Relaxed structures: OsSi on amorphous HfO2

The learned potential PET-MAD made the oxide and the electrode by melting and quenching. DFT then relaxed the atoms toward forces of 0.1 eV/Å.

A periodic stack of oxide and electrode (Hf42O84Os43Si43), relaxed in r2SCAN:
212
Lattice="10.5 0 0 0 10.5 0 0 0 27.2896" pbc="T T T"
O 8.86 3.135 0.145
Hf 3.889 5.75 0.153
Hf 5.333 0.141 0.313
O 1.209 2.224 0.808
O 6.949 9.204 0.824
Hf 6.868 7.055 0.972
O 0.154 7.781 1.165
O 0.578 4.734 1.543
O 5.485 5.712 1.538
O 9.003 0.826 1.595
O 3.326 4.299 1.589
O 3.124 6.886 1.741
O 4.527 9.455 1.721
Hf 10.336 9.683 1.934
O 1.798 9.856 1.938
O 5.926 1.143 2.046
O 8.524 6.512 2.211
Hf 1.844 3.279 2.489
Hf 10.493 6.292 2.604
O 6.456 7.684 2.9
Hf 3.088 8.678 2.889
Hf 6.717 9.669 2.857
Hf 4.152 5.482 3.135
O 8.772 8.971 3.148
O 2.807 1.707 3.397
Hf 8.975 1.948 3.351
Hf 4.797 1.746 3.584
O 0.172 3.072 3.644
O 5.214 3.761 3.633
O 10.396 0.3 3.711
O 1.205 7.567 3.694
O 2.452 4.673 4.024
O 7.654 0.649 4.136
O 5.067 10.264 4.12
O 7.892 3.44 4.183
Hf 8.013 7.117 4.216
O 4.134 7.251 4.193
O 9.533 5.628 4.337
O 2.336 9.654 4.745
Hf 1.336 0.993 5.046
O 7.164 8.9 5.058
O 6.567 6.065 5.219
Hf 9.043 9.973 5.238
Hf 6.246 3.947 5.428
O 9.627 8.038 5.41
O 9.757 1.823 5.503
O 5.543 1.947 5.525
Hf 9.542 3.908 5.551
Hf 1.196 8.211 5.662
O 2.278 2.46 5.902
Hf 5.99 10.361 5.921
O 4.472 4.897 6
Hf 2.443 4.404 6.146
Hf 4.726 7.015 6.115
O 2.659 6.952 6.332
O 0.416 10.081 6.35
O 0.55 4.718 6.468
O 4.969 8.92 6.655
O 7.831 0.117 6.832
O 7.827 3.867 6.796
Si 8.477 0.223 8.385
Os 0.114 9.572 8.542
Si 7.545 3.884 8.573
Os 2.653 7.604 8.553
Si 2.665 3.234 8.701
Si 0.328 7.18 8.767
Si 3.644 5.401 8.963
Si 8.492 8.303 9.001
Si 2.427 10.177 9.035
Si 5.083 7.567 9.211
Os 8.83 5.947 9.3
Si 9.8 3.62 9.585
Os 6.032 5.442 9.723
Os 7.949 1.853 9.861
Os 3.464 1.609 10.092
Os 4.22 9.388 10.406
Si 9.555 0.093 10.681
Si 5.726 1.021 10.722
Os 1.723 4.241 10.695
Si 1.943 8.096 10.827
Os 7.261 9.526 10.766
Si 4.577 4.057 11.03
Os 9.949 8.123 10.999
Os 3.678 6.485 11.052
Si 7.572 7.013 11.056
Si 10.123 5.489 11.187
Os 1.404 10.356 11.251
Os 8.062 4.233 11.36
Os 10.042 2.263 11.584
Si 1.974 2.157 11.8
Si 5.459 8.128 11.954
Os 7.559 1.597 12.5
Os 4.642 2.271 12.575
Os 6.013 5.932 12.571
Os 1.286 6.435 12.568
Os 5.348 10.225 13.007
Si 0.857 4.043 13.051
Si 7.834 9.775 13.056
Si 2.943 0.268 13.185
Si 6.462 3.546 13.215
Os 3.502 4.871 13.156
Os 8.882 6.239 13.238
Si 10.242 8.261 13.355
Os 9.102 3.55 13.67
Si 0.285 1.639 13.878
Os 2.506 2.561 14.093
Si 3.87 8.736 14.236
Os 1.537 9.27 14.415
Si 6.838 7.287 14.463
Si 2.163 6.977 14.8
Si 6.814 0.723 14.937
Os 4.588 6.499 14.883
Os 7.069 4.941 14.952
Os 8.626 8.811 15.005
Os 0.495 5.193 15.125
Os 4.522 1.263 15.201
Os 9.066 1.366 15.492
Os 4.345 3.89 15.639
Os 5.677 9.123 15.701
Si 9.039 6.428 15.794
Si 9.069 3.766 15.969
Os 1.686 0.966 16.191
Si 2.038 3.47 16.284
Si 10.268 9.904 16.515
Os 6.599 2.62 16.562
Si 5.753 5.419 16.788
Os 2.518 5.887 16.922
Si 3.661 10.174 16.903
Si 4.259 7.668 17.122
Os 1.895 8.568 17.101
Os 7.594 10.444 17.303
Os 3.973 2.043 17.681
Os 0.259 3.974 17.671
Os 7.951 5.113 17.692
Si 0.37 6.338 17.727
Si 6.646 8.261 17.709
Os 9.116 7.902 17.81
Si 4.062 4.403 18.104
Si 8.466 2.835 18.152
Os 10.121 1.164 18.264
Si 5.994 1.212 18.43
Si 1.735 2.208 18.445
Os 5.466 6.402 18.807
Si 0.616 9.341 18.855
Si 8.775 9.886 19.123
Si 7.735 6.769 19.351
O 6.202 1.693 20.063
Hf 4.28 2.592 20.631
O 8.47 10.045 20.782
O 3.095 4.318 20.98
O 0.324 5.364 20.956
O 7.865 6.878 21.035
Hf 1.157 3.589 21.055
O 5.176 6.517 21.132
O 5.688 9.097 21.149
Hf 10.389 0.232 21.254
Hf 6.629 0.244 21.427
O 2.571 1.925 21.481
O 10.275 2.202 21.654
O 5.455 3.849 21.95
O 1.671 9.983 21.901
Hf 9.472 6.166 22.064
O 4.833 1.02 22.21
O 10.095 8.34 22.187
Hf 4.076 5.447 22.349
Hf 6.347 7.689 22.322
O 8.748 4.287 22.685
O 7.396 1.604 22.783
Hf 3.067 0.542 22.924
O 2.402 6.427 22.92
Hf 1.489 8.222 22.948
Hf 6.951 3.501 23.185
O 1.115 3.669 23.195
O 9.847 0.383 23.299
O 7.114 9.579 23.28
O 8.095 7.13 23.618
O 3.274 9.129 23.629
Hf 9.955 2.495 23.735
O 0.062 6.371 23.791
O 5.052 7.079 23.757
O 3.588 4.392 24.099
Hf 9.122 9.003 24.063
Hf 1.601 5.182 24.532
O 5.656 2.498 24.641
O 0.693 8.877 24.608
Hf 6.777 0.688 24.657
O 2.679 1.37 24.726
O 7.156 4.777 24.745
O 8.197 2.388 24.954
O 10.061 4.191 25.09
Hf 8.9 5.994 25.242
Hf 4.178 8.222 25.28
Hf 3.882 2.964 25.51
O 8.363 10.289 25.473
O 5.334 9.954 25.582
O 0.203 1.816 25.76
O 2.716 6.773 25.828
O 9.281 7.886 25.839
O 2.232 4.037 26.227
Hf 7.064 3.672 26.408
O 0.365 5.948 26.385
O 2.574 9.298 26.435
Hf 0.803 7.977 26.522
Hf 1.86 0.7 26.657
O 5.07 4.124 26.705
O 6.832 1.432 26.786
O 5.204 7.233 26.78
Hf 9.012 1.117 26.852
Hf 0.277 3.818 27.016
O 7.79 5.616 26.975
O 3.765 1.409 27.083
O 0.072 10.108 27.166

A periodic stack of oxide and electrode (Hf42O84Os43Si43), relaxed in r2SCAN:
212
Lattice="10.5 0 0 0 10.5 0 0 0 26.515" pbc="T T T"
O 0.39 0.879 0.044
O 6.448 8.819 0.035
Hf 5.098 3.114 0.228
O 9.057 7.918 0.294
Hf 7.276 0.122 0.383
O 4.311 1.188 0.499
O 6.864 2.046 0.732
O 0.686 5.733 0.874
Hf 2.158 7.421 0.894
O 3.515 8.982 0.945
O 3.534 3.312 1.62
O 8.91 10.336 1.585
O 6.665 6.737 1.675
Hf 5.238 8.234 1.673
O 1.996 0.851 1.785
O 9.204 3.1 1.794
O 3.82 6.528 1.79
O 5.804 4.11 1.923
Hf 10.45 1.288 1.951
O 6.167 9.999 2.149
O 1.036 8.436 2.183
Hf 9.545 8.325 2.343
Hf 3.769 1.448 2.545
Hf 10.361 4.7 2.485
O 9.069 6.293 2.6
Hf 7.248 2.857 2.694
Hf 3.924 4.834 2.871
O 0.716 2.824 3.149
O 1.883 5.182 3.205
O 5.734 1.634 3.418
O 0.053 0.092 3.648
O 7.972 8.496 3.622
Hf 7.171 6.449 3.691
O 5.501 7.95 3.793
O 3.274 10.457 3.849
O 8.226 1.38 3.932
O 7.742 4.391 3.933
Hf 6.854 10.321 4.073
O 3.338 2.674 4.24
O 5.154 5.257 4.397
O 0.029 7.852 4.355
O 2.739 7.714 4.522
Hf 1.528 9.452 4.572
O 10.383 4.876 4.659
Hf 1.394 3.232 4.95
Hf 1.352 6.304 4.929
Hf 9.689 0.827 5.384
O 8.169 6.496 5.485
Hf 4.411 8.341 5.483
O 5.395 10.211 5.477
O 1.54 1.331 5.568
Hf 3.663 0.966 5.689
O 8.194 9.988 5.742
O 2.559 4.787 5.764
O 9.776 2.78 5.919
Hf 8.503 4.427 5.925
O 0.185 9.691 6.115
Hf 9.208 8.2 6.184
O 2.96 9.644 6.211
Hf 4.683 4.846 6.434
O 6.608 4.119 6.519
O 4.831 6.803 6.586
O 0.587 6.985 6.631
O 4.441 2.365 6.969
Si 0.62 7.436 8.221
Si 8.836 5.347 8.545
Si 5.055 2.221 8.562
Si 1.649 1.442 8.714
Os 6.599 4.08 8.759
Si 2.369 5.04 8.76
Os 8.919 7.776 8.952
Si 8.369 10.106 9.075
Si 4.654 5.333 9.405
Os 2.617 7.552 9.44
Si 8.259 2.158 9.529
Si 4.492 9.306 9.51
Si 6.959 6.52 9.753
Os 0.29 5.766 9.928
Si 2.031 9.896 9.873
Os 6.337 0.612 10.035
Os 3.656 1.067 10.145
Os 1.66 3.219 10.106
Os 10.316 0.754 10.189
Os 0.276 8.447 10.607
Os 4.905 7.302 10.78
Os 8.325 4.431 10.932
Si 6.217 3.575 11.035
Os 2.939 5.335 11.161
Si 10.18 3.001 11.257
Si 6.092 9.149 11.399
Os 8.433 9.467 11.414
Os 8.838 6.889 11.467
Si 3.349 2.981 11.73
Si 2.356 7.785 11.783
Os 8.073 1.609 11.892
Os 1.833 10.135 12.305
Si 4.112 0.176 12.392
Si 0.159 5.693 12.393
Os 5.419 2.106 12.524
Si 10.074 0.231 12.633
Si 4.679 5.938 12.743
Os 1.518 3.813 12.981
Os 6.808 7.455 13.03
Os 10.373 8.297 13.11
Os 9.278 3.628 13.438
Os 6.676 4.718 13.397
Os 4.165 8.448 13.399
Os 6.623 10.282 13.5
Os 2.217 6.27 13.652
Si 7.198 2.464 14.126
Os 8.964 6.219 14.094
Os 3.084 1.658 14.18
Si 2.05 8.639 14.403
Si 8.389 8.752 14.382
Si 0.649 2.184 14.531
Si 4.853 3.326 14.518
Os 8.914 0.954 14.593
Si 4.644 10.443 14.854
Si 2.688 4 15.285
Os 0.425 4.844 15.297
Os 4.556 5.836 15.279
Os 0.705 10.296 15.262
Si 6.966 6.28 15.366
Os 0.262 7.464 15.563
Si 9.018 3.359 15.898
Si 4.118 8.205 15.914
Si 6.942 10.459 15.892
Os 6.53 3.783 16.111
Si 2.287 6.358 16.339
Si 2.644 0.56 16.389
Os 8.879 9.2 16.685
Os 0.648 2.388 16.944
Os 3.709 2.52 16.942
Os 8.755 5.848 17.083
Os 6.198 7.66 17.23
Os 8.279 1.489 17.332
Os 2.15 8.838 17.348
Os 4.857 10.114 17.298
Si 0.155 0.114 17.595
Si 5.934 1.8 17.593
Si 0.442 4.777 17.677
Si 4.51 5.638 17.697
Si 0.063 7.616 17.951
Si 7.889 3.762 18.103
Si 7.104 9.713 18.231
Si 2.481 3.68 18.553
Os 2.282 6.056 18.642
Si 4.048 7.99 18.635
Os 5.679 3.94 18.849
Si 6.919 6.073 18.786
Hf 2.53 0.652 19.267
O 2.06 2.688 19.914
O 7.237 9.964 19.918
O 9.158 2.93 19.972
O 5.736 2.15 20.096
Hf 7.666 1.562 20.273
O 4.583 7.909 20.305
O 7.297 6.466 20.45
O 0.863 0.425 20.589
O 3.666 0.067 20.717
O 4.966 4.545 20.734
Hf 8.498 4.736 20.774
Hf 5.393 9.768 20.887
Hf 0.328 2.419 21.005
O 2.268 6.126 20.976
O 0.008 4.62 21.051
O 9.608 7.747 21.402
Hf 4.119 6.186 21.488
O 9.1 1.025 21.764
O 7.448 3.451 21.856
Hf 10.393 9.633 21.916
O 6.328 0.828 21.992
Hf 5.216 2.916 22.013
Hf 0.564 6.309 22.071
O 1.478 8.32 22.265
Hf 7.772 7.467 22.451
O 6.004 8.636 22.524
O 3.569 2.117 22.589
O 8.784 5.625 22.676
O 0.793 2.433 22.902
O 3.931 4.596 22.937
O 8.624 9.344 23.042
O 6.261 5.828 23.275
O 3.88 7.22 23.379
O 1.348 5.125 23.51
Hf 7.567 1.049 23.586
Hf 2.5 3.226 23.813
O 0.413 10.135 23.848
O 6.215 2.734 23.895
Hf 7.609 4.31 23.981
O 8.791 2.605 24.193
O 0.096 7.269 24.177
Hf 2.173 8.192 24.162
Hf 4.583 5.586 24.609
O 7.697 7.753 24.557
Hf 5.467 8.806 24.571
Hf 0.057 1.643 24.749
O 6.29 0.121 24.848
O 3.6 9.513 24.78
O 2.232 1.505 24.936
Hf 9.56 8.86 24.997
O 8.738 0.264 25.308
O 0.67 3.501 25.38
O 3.761 3.896 25.414
O 8.81 5.343 25.45
Hf 0.394 5.428 25.364
O 2.415 6.553 25.508
O 6.299 4.743 25.684
O 5.266 7.091 25.742
O 1.286 8.87 25.983
Hf 7.355 6.652 26.269
Hf 2.481 0.179 26.39

A periodic stack of oxide and electrode (Hf42O84Os43Si43), relaxed in r2SCAN:
212
Lattice="10.5 0 0 0 10.5 0 0 0 27.2003" pbc="T T T"
O 6.377 1.03 0.012
Hf 2.848 10.227 0.008
O 1.09 0.643 0.138
Hf 3.102 7.055 0.089
Hf 1.187 4.345 0.467
O 7.769 3.059 0.727
Hf 6.118 9.655 0.676
O 7.04 5.614 1.06
O 9.569 6.315 1.152
O 4.719 2.971 1.304
O 10.213 3.27 1.305
O 7.368 8.123 1.276
O 1.722 6.202 1.402
Hf 10.156 0.98 1.471
O 3.926 0.446 1.568
O 2.397 8.801 1.627
O 4.297 6.427 1.654
Hf 6.425 2.012 1.836
O 9.935 9.434 1.812
Hf 8.592 4.54 1.982
O 7.34 0.156 2.122
O 2.415 3.881 2.09
Hf 0.396 7.685 2.095
O 5.271 8.84 2.373
Hf 6.121 6.898 2.47
O 1.379 1.231 2.575
Hf 3.334 2.115 2.817
O 7.772 2.877 3.205
Hf 3.055 5.517 3.23
Hf 3.562 9.009 3.307
Hf 8.35 9.516 3.418
O 5.258 1.624 3.536
O 7.087 5.343 3.518
O 9.608 0.755 3.587
O 9.768 5.077 3.614
O 1.971 7.537 3.662
O 9.845 7.851 3.885
O 7.308 7.882 3.967
O 4.358 4.117 4.057
O 4.54 6.904 4.083
O 3.135 0.262 4.179
Hf 1.016 0.903 4.56
O 2.146 2.603 4.628
Hf 8.496 6.368 4.773
O 7.459 0.166 4.912
Hf 8.329 2.024 4.904
O 1.878 5.207 4.894
Hf 6.217 4.38 5.17
Hf 5.25 0.789 5.326
O 5.005 9.277 5.301
Hf 0.089 4.311 5.541
Hf 1.104 7.664 5.517
O 0.853 9.604 5.451
O 10.218 2.234 5.551
O 8.406 4.204 5.561
O 6.52 2.467 5.781
O 6.756 6.27 5.949
Hf 5.001 7.448 6.017
O 10.11 6.315 6.052
Hf 3.069 3.589 6.194
O 2.966 7.561 6.207
O 3.995 1.856 6.369
O 4.645 4.995 6.41
O 1.268 3.848 7.095
Si 4.746 5.225 8.139
Os 3.312 7.357 8.293
Si 0.675 6.62 8.71
Os 3.694 3.337 9.169
Os 0.659 4.333 9.206
Si 5.329 8.167 9.255
Os 6.45 4.02 9.441
Si 5.59 1.753 9.486
Si 2.735 5.475 9.549
Si 2.756 9.219 9.544
Si 8.853 3.817 9.58
Si 8.889 0.094 9.786
Os 0.22 8.534 9.917
Os 6.439 10.092 10.081
Si 1.071 0.31 10.179
Os 3.516 0.782 10.458
Si 1.892 2.613 10.567
Si 8.415 8.389 10.614
Os 9.318 6.027 10.737
Os 10.058 2.046 10.802
Si 4.604 4.596 10.923
Si 7.516 2.29 11.219
Os 3.734 6.929 11.197
Os 6.479 7.16 11.164
Si 7.178 4.917 11.515
Si 1.228 6.944 11.529
Si 4.605 9.305 11.504
Os 0.845 4.467 11.846
Os 2.028 9.293 11.899
Os 5.545 1.312 12.117
Os 8.164 0.013 12.258
Si 0.097 0.211 12.557
Os 3.338 3.14 12.573
Os 8.968 3.686 12.672
Os 10.044 8.305 12.684
Si 2.873 0.818 12.866
Os 5.256 5.449 13.014
Si 2.826 5.512 13.003
Si 9.47 5.851 13.097
Si 7.432 8.367 13.105
Os 0.721 2.332 13.429
Si 5.991 3.191 13.434
Os 5.048 8.135 13.479
Si 8.718 1.693 13.934
Si 6.037 10.371 13.904
Os 0.958 6.175 14.333
Si 1.147 8.566 14.467
Os 3.175 9.671 14.645
Os 4.521 1.785 14.766
Si 6.395 6.646 14.808
Os 8.737 7.162 14.831
Os 9.012 9.742 14.808
Os 2.348 3.753 15.02
Os 7.352 4.455 14.962
Si 1.909 1.169 15.197
Os 10.145 4.083 15.243
Os 3.625 6.325 15.206
Si 4.854 4.292 15.371
Os 7.157 1.088 15.761
Os 9.971 1.375 15.923
Os 6.75 8.912 15.927
Si 4.487 8.352 16.166
Si 0.139 7.386 16.482
Os 0.744 9.66 16.53
Si 8.412 3.062 16.794
Os 4.656 0.229 16.905
Os 1.518 5.491 16.859
Os 8.882 5.618 17.052
Os 5.899 6.165 17.082
Os 5.638 2.999 17.201
Si 3.174 3.623 17.307
Os 1.903 1.522 17.496
Si 0.523 3.467 17.541
Si 7.867 7.657 17.529
Os 8.71 9.972 17.477
Si 3.542 6.549 17.731
Si 2.685 9.636 17.97
Si 6.664 0.448 18.175
Si 10.05 1.371 18.421
Si 7.058 4.661 18.41
Si 4.074 1.677 18.677
Os 1.403 7.723 18.695
Si 10.416 5.783 18.788
Os 9.152 3.674 19.133
Si 9.861 8.777 19.104
Si 7.056 2.465 19.306
O 3.934 4.622 20.68
O 1.754 6.82 20.691
O 4.601 8.03 20.65
O 9.268 8.503 20.716
O 6.491 2.684 20.91
O 7.031 6.43 20.979
Hf 4.184 2.591 21.208
O 0.799 10.479 21.206
O 2.104 2.995 21.314
O 9.745 3.59 21.279
Hf 1.966 5.011 21.516
Hf 4.963 6.233 21.461
Hf 0.883 8.535 21.465
Hf 7.893 4.468 21.621
O 6.394 10.09 21.65
Hf 7.424 8.337 21.666
Hf 0.357 1.782 21.838
O 3.466 0.755 21.896
Hf 4.373 9.447 22.016
O 9.01 1.119 22.18
Hf 7.138 1.357 22.69
O 5.962 4.953 22.706
O 2.503 8.823 22.738
O 3.322 5.812 22.793
O 5.534 7.74 22.947
O 5.162 2.078 22.991
O 8.534 5.671 23.14
O 7.702 3.227 23.339
O 0.304 7.623 23.344
O 0.992 4.95 23.356
O 8.093 8.684 23.422
O 1.392 1.785 23.643
Hf 3.536 1.327 24.037
O 4.708 9.966 24.033
Hf 6.931 4.844 24.43
O 3.567 3.433 24.523
Hf 10.005 6.04 24.458
O 7.473 0.738 24.595
Hf 2.638 5.189 24.607
Hf 1.538 8.72 24.596
O 10.492 10.11 24.63
Hf 5.24 8.19 24.899
O 3.382 7.202 25.079
Hf 8.635 9.581 25.072
O 2.387 10.432 25.129
O 9.608 2.767 25.365
Hf 0.554 1.494 25.49
O 6.233 6.474 25.511
O 6.158 3.45 25.711
O 8.54 5.245 25.729
O 9.378 7.717 25.695
O 0.983 5.614 25.875
O 3.995 1.315 26.12
Hf 7.842 2.157 26.077
O 6.923 8.859 26.098
O 1.829 2.948 26.458
Hf 4.305 3.207 26.528
O 3.388 5.089 26.649
O 1.692 8.402 26.584
O 9.119 0.642 26.787
Hf 7.897 6.864 26.865
O 4.44 8.758 26.895

A periodic stack of oxide and electrode (Hf42O84Os43Si43), relaxed in r2SCAN:
212
Lattice="10.5 0 0 0 10.5 0 0 0 26.6616" pbc="T T T"
O 9.179 8.409 0.108
Hf 5.553 4.592 0.201
O 4.936 0.638 0.449
Hf 3.725 7.39 0.52
Hf 7.492 7.221 0.587
O 9.276 6.03 0.764
Hf 3.442 2.106 0.884
O 9.024 3.046 0.974
O 1.851 6.575 1.02
O 7.368 10.241 1.161
O 1.751 1.037 1.276
O 5.621 7.92 1.336
O 0.724 9.336 1.424
Hf 7.268 1.942 1.662
O 6.886 5.507 1.73
O 4.263 5.644 1.686
O 3.351 9.052 1.658
O 5.287 3.04 1.861
Hf 9.32 9.629 2.014
Hf 5.261 9.911 2.048
Hf 8.995 4.693 2.221
O 0.421 4.301 2.521
O 2.826 3.412 2.631
Hf 2.327 5.385 2.585
O 8.271 7.942 2.551
O 3.704 0.869 2.816
O 8.969 0.92 2.779
Hf 1.921 10.189 2.895
O 7.723 3.282 3.078
O 6.204 1.005 3.214
Hf 5.628 5.671 3.366
O 10.494 9.434 3.833
Hf 4.418 2.497 3.913
O 1.117 1.272 4.035
O 5.186 9.315 4
O 8.413 5.521 4.064
O 3.764 6.335 4.055
Hf 1.078 3.275 4.251
O 1.493 5.381 4.383
O 5.756 4.082 4.543
Hf 8.116 7.635 4.496
O 2.515 8.915 4.519
O 6.21 7.078 4.647
Hf 9.528 0.755 4.788
O 9.687 2.891 4.815
O 8.019 9.627 4.816
Hf 7.806 3.637 5.087
Hf 6.25 0.214 5.188
O 2.99 3.421 5.174
Hf 4.257 8.085 5.264
O 4.796 1.449 5.498
O 7.674 1.662 5.573
O 9.639 7.522 5.801
Hf 0.872 8.776 5.774
Hf 2.745 5.255 6.075
O 10.459 10.398 6.315
O 0.711 4.142 6.39
O 1.486 6.849 6.486
O 4.383 6.403 6.593
O 5.492 9.251 6.567
O 8.215 4.946 6.74
Hf 10.175 5.991 6.962
Si 1.173 3.551 7.874
Si 2.662 9.247 7.952
Si 7.582 5.523 8.237
Si 4.578 6.099 8.274
Si 5.383 9.182 8.271
Si 2.926 2.242 8.963
Os 2.819 4.67 9.049
Os 6.488 7.399 9.269
Si 8.493 9.008 9.264
Os 4.005 0.229 9.406
Si 5.718 2.1 9.413
Os 9.404 6.761 9.36
Si 1.185 8.058 9.501
Si 1.332 0.19 9.709
Os 5.999 4.535 9.705
Os 0.602 2.458 9.765
Os 3.558 7.738 9.764
Si 0.429 4.936 9.92
Os 6.878 10.496 9.987
Si 8.849 1.647 10.269
Si 8.227 4.964 10.567
Os 10.161 9.113 10.911
Os 3.813 3.067 11.144
Si 2.843 5.728 11.226
Si 5.386 6.537 11.151
Os 5.011 9.045 11.549
Os 2.411 9.538 11.542
Os 7.831 7.836 11.646
Si 10.1 6.752 11.738
Si 4.023 0.768 11.783
Si 6.094 3.156 11.807
Os 9.73 3.678 11.861
Os 0.085 0.928 11.981
Si 1.566 3.101 12.065
Si 7.238 9.942 12.348
Os 7.853 1.65 12.498
Os 7.013 5.258 12.592
Os 4.264 5.215 13.085
Os 1.203 5.612 13.107
Si 1.756 7.929 13.35
Os 5.357 7.377 13.426
Si 4.076 2.628 13.465
Si 1.596 0.197 13.572
Os 9.857 8.421 13.638
Os 5.61 0.621 13.65
Os 3.742 9.328 13.867
Si 9.473 0.263 14.011
Si 7.686 7.283 14.048
Si 8.794 3.438 14.066
Os 0.796 2.653 14.315
Os 6.299 3.271 14.25
Si 9.864 6.266 14.672
Os 3.168 4.13 15.139
Os 3.354 7.04 15.126
Os 3.014 1.238 15.156
Os 7.78 1.368 15.304
Os 7.838 5.227 15.372
Os 1.615 9.297 15.511
Si 6.394 9.784 15.47
Si 0.956 4.771 15.574
Si 5.376 5.221 15.715
Si 5.318 1.61 15.825
Os 6.133 7.533 16.009
Si 9.8 8.48 16.019
Os 10.23 0.804 16.234
Os 9.497 3.319 16.439
Os 4.131 9.487 16.536
Os 1.639 2.65 16.906
Os 6.771 3.182 17.122
Os 9.931 6.065 17.123
Si 1.415 7.618 17.247
Os 8.112 9.785 17.246
Si 4.039 3.812 17.295
Si 2.121 0.311 17.488
Os 2.315 5.51 17.463
Si 4.081 7.325 17.509
Si 7.938 7.369 17.523
Si 8.406 1.601 17.876
Os 4.215 1.562 17.956
Os 0.266 9.47 18.046
Si 5.909 10.334 17.999
Si 7.957 4.933 18.141
Os 5.399 5.502 18.231
Si 0.43 4.177 18.422
Si 5.521 3.176 19.13
Si 2.271 2.447 19.248
O 8.928 1.832 19.49
O 8.207 4.693 19.823
O 0.737 9.367 20.056
Hf 0.12 0.763 20.22
O 5.953 6.245 20.499
O 1.915 6.343 20.527
O 5.988 3.046 20.754
O 3.863 8.508 20.804
Hf 4.021 6.536 20.87
Hf 0.375 7.618 20.946
Hf 8.126 2.99 21.014
O 6.479 10.024 20.965
Hf 1.334 4.477 21.143
O 8.795 7.952 21.056
Hf 7.803 6.182 21.273
O 9.191 0.12 21.485
O 3.441 4.55 21.469
O 10.09 5.753 21.594
O 3.705 1.332 21.739
O 10.056 2.859 21.709
Hf 4.669 10.017 21.706
O 1.022 0.82 22.185
Hf 7.756 9.29 22.222
Hf 4.56 3.131 22.336
O 8.031 4.559 22.473
O 1.095 8.144 22.625
O 7.698 1.851 22.682
O 7.106 7.23 22.894
O 4.107 6.914 23.02
Hf 9.733 1.282 23.126
O 1.191 4.55 23.194
O 5.843 9.354 23.388
O 3.367 9.827 23.419
Hf 2.477 1.151 23.504
Hf 9.782 4.927 23.598
O 2.991 3.06 23.713
O 5.691 4.059 23.684
O 5.072 1.533 23.834
Hf 2.535 7.967 23.907
O 8.876 10.022 23.895
Hf 6.852 2.617 24.416
O 9.599 6.687 24.441
Hf 5.734 7.159 24.391
O 9.081 2.955 24.512
O 0.662 1.315 24.707
O 1.96 6.392 25.01
Hf 2.497 4.425 25.117
Hf 4.965 10.42 25.07
O 6.857 0.772 25.321
O 4.17 8.418 25.427
O 1.247 8.668 25.468
O 2.986 0.655 25.552
O 0.215 4.692 25.575
O 6.782 8.498 25.648
O 4.304 5.88 25.721
O 6.787 5.973 25.793
Hf 8.207 9.93 25.756
O 4.088 3.432 26.147
Hf 0.173 6.847 26.082
Hf 10.303 2.777 26.185
O 6.835 3.105 26.415
Hf 1.186 10.434 26.356
O 1.769 3.132 26.548
O 9.719 0.582 26.633
